Relaxed crystal structures

AlGeP (P3m1), relaxed in r2SCAN:
{"group": "P3m1", "cell": {"a": 3.918, "c": 9.64}, "sites": [["Al", "1a", 0, 0, 0], ["Al", "1b", "1/3", "2/3", 0.3265], ["Ge", "1a", 0, 0, 0.7413], ["Ge", "1c", "2/3", "1/3", 0.6519], ["P", "1b", "1/3", "2/3", 0.0815], ["P", "1c", "2/3", "1/3", 0.4063]]}

La2AlP3 (Pnma), relaxed in r2SCAN:
{"group": "Pnma", "cell": {"a": 11.483, "b": 4.081, "c": 12.088}, "sites": [["La", "4c", 0.1738, 0.25, 0.4899], ["La", "4c", 0.5087, 0.25, 0.6747], ["Al", "4c", 0.2546, 0.25, 0.2043], ["P", "4c", 0.1304, 0.25, 0.0527], ["P", "4c", 0.4467, 0.25, 0.1396], ["P", "4c", 0.278, 0.25, 0.806]]}

LaAlP2 (Pnma), relaxed in r2SCAN:
{"group": "Pnma", "cell": {"a": 6.945, "b": 3.949, "c": 13.289}, "sites": [["La", "4c", 0.6812, 0.75, 0.3661], ["Al", "4c", 0.2261, 0.25, 0.3679], ["P", "4c", 0.2691, 0.75, 0.4633], ["P", "4c", 0.9508, 0.25, 0.2669]]}

Ac2AlP3 (Pnma), relaxed in r2SCAN:
{"group": "Pnma", "cell": {"a": 11.851, "b": 4.191, "c": 12.44}, "sites": [["Ac", "4c", 0.1731, 0.25, 0.4858], ["Ac", "4c", 0.5093, 0.25, 0.6743], ["Al", "4c", 0.2551, 0.25, 0.2001], ["P", "4c", 0.133, 0.25, 0.053], ["P", "4c", 0.4433, 0.25, 0.1398], ["P", "4c", 0.2766, 0.25, 0.7987]]}

La2AlP3 (Pnma), relaxed in r2SCAN:
{"group": "Pnma", "cell": {"a": 8.422, "b": 4.102, "c": 16.351}, "sites": [["La", "4c", 0.0833, 0.25, 0.7849], ["La", "4c", 0.2373, 0.25, 0.0415], ["Al", "4c", 0.1267, 0.25, 0.3663], ["P", "4c", 0.1796, 0.25, 0.2245], ["P", "4c", 0.3787, 0.25, 0.4275], ["P", "4c", 0.0083, 0.25, 0.5978]]}

AcAlP2 (Pnma), relaxed in r2SCAN:
{"group": "Pnma", "cell": {"a": 7.024, "b": 4.03, "c": 13.693}, "sites": [["Ac", "4c", 0.704, 0.75, 0.3706], ["Al", "4c", 0.237, 0.25, 0.3627], ["P", "4c", 0.2649, 0.75, 0.4558], ["P", "4c", 0.9683, 0.25, 0.2627]]}

BaThAlP3 (Cmcm), relaxed in r2SCAN:
{"group": "Cmcm", "cell": {"a": 4.172, "b": 14.139, "c": 11.061}, "sites": [["Ba", "4c", 0, 0.7465, 0.25], ["Th", "4a", 0, 0, 0], ["Al", "4c", 0, 0.4658, 0.25], ["P", "8f", 0, 0.3714, 0.0759], ["P", "4c", 0, 0.0645, 0.25]]}

BaThAlP3 (Pnma), relaxed in r2SCAN:
{"group": "Pnma", "cell": {"a": 11.132, "b": 4.166, "c": 14.032}, "sites": [["Ba", "4c", 0.7924, 0.25, 0.0044], ["Th", "4c", 0.0189, 0.25, 0.7316], ["Al", "4c", 0.2295, 0.25, 0.2169], ["P", "4c", 0.0472, 0.25, 0.1334], ["P", "4c", 0.3915, 0.25, 0.1103], ["P", "4c", 0.2625, 0.25, 0.8147]]}

BaHfAlP3 (Cmcm), relaxed in r2SCANh:
{"group": "Cmcm", "cell": {"a": 3.909, "b": 14.196, "c": 10.044}, "sites": [["Ba", "4c", 0, 0.747, 0.25], ["Hf", "4a", 0, 0, 0], ["Al", "4c", 0, 0.4675, 0.25], ["P", "8f", 0, 0.3772, 0.0568], ["P", "4c", 0, 0.0651, 0.25]]}

BaThAlP3 (Pnma), relaxed in r2SCANh:
{"group": "Pnma", "cell": {"a": 11.451, "b": 4.241, "c": 12.24}, "sites": [["Ba", "4c", 0.1728, 0.25, 0.4937], ["Th", "4c", 0.5174, 0.25, 0.6731], ["Al", "4c", 0.2466, 0.25, 0.2032], ["P", "4c", 0.1117, 0.25, 0.0577], ["P", "4c", 0.446, 0.25, 0.1659], ["P", "4c", 0.283, 0.25, 0.7955]]}

BaThAlP3 (Pnma), relaxed in r2SCAN:
{"group": "Pnma", "cell": {"a": 11.463, "b": 4.245, "c": 12.238}, "sites": [["Ba", "4c", 0.1728, 0.25, 0.4935], ["Th", "4c", 0.5172, 0.25, 0.6729], ["Al", "4c", 0.2465, 0.25, 0.2031], ["P", "4c", 0.1117, 0.25, 0.0575], ["P", "4c", 0.4458, 0.25, 0.1658], ["P", "4c", 0.283, 0.25, 0.7951]]}

BaThAlAs3 (Pnma), relaxed in r2SCANh:
{"group": "Pnma", "cell": {"a": 11.342, "b": 4.262, "c": 14.428}, "sites": [["Ba", "4c", 0.7894, 0.25, 0.0026], ["Th", "4c", 0.0207, 0.25, 0.7349], ["Al", "4c", 0.2296, 0.25, 0.2176], ["As", "4c", 0.0462, 0.25, 0.1295], ["As", "4c", 0.3954, 0.25, 0.1094], ["As", "4c", 0.2649, 0.25, 0.8189]]}
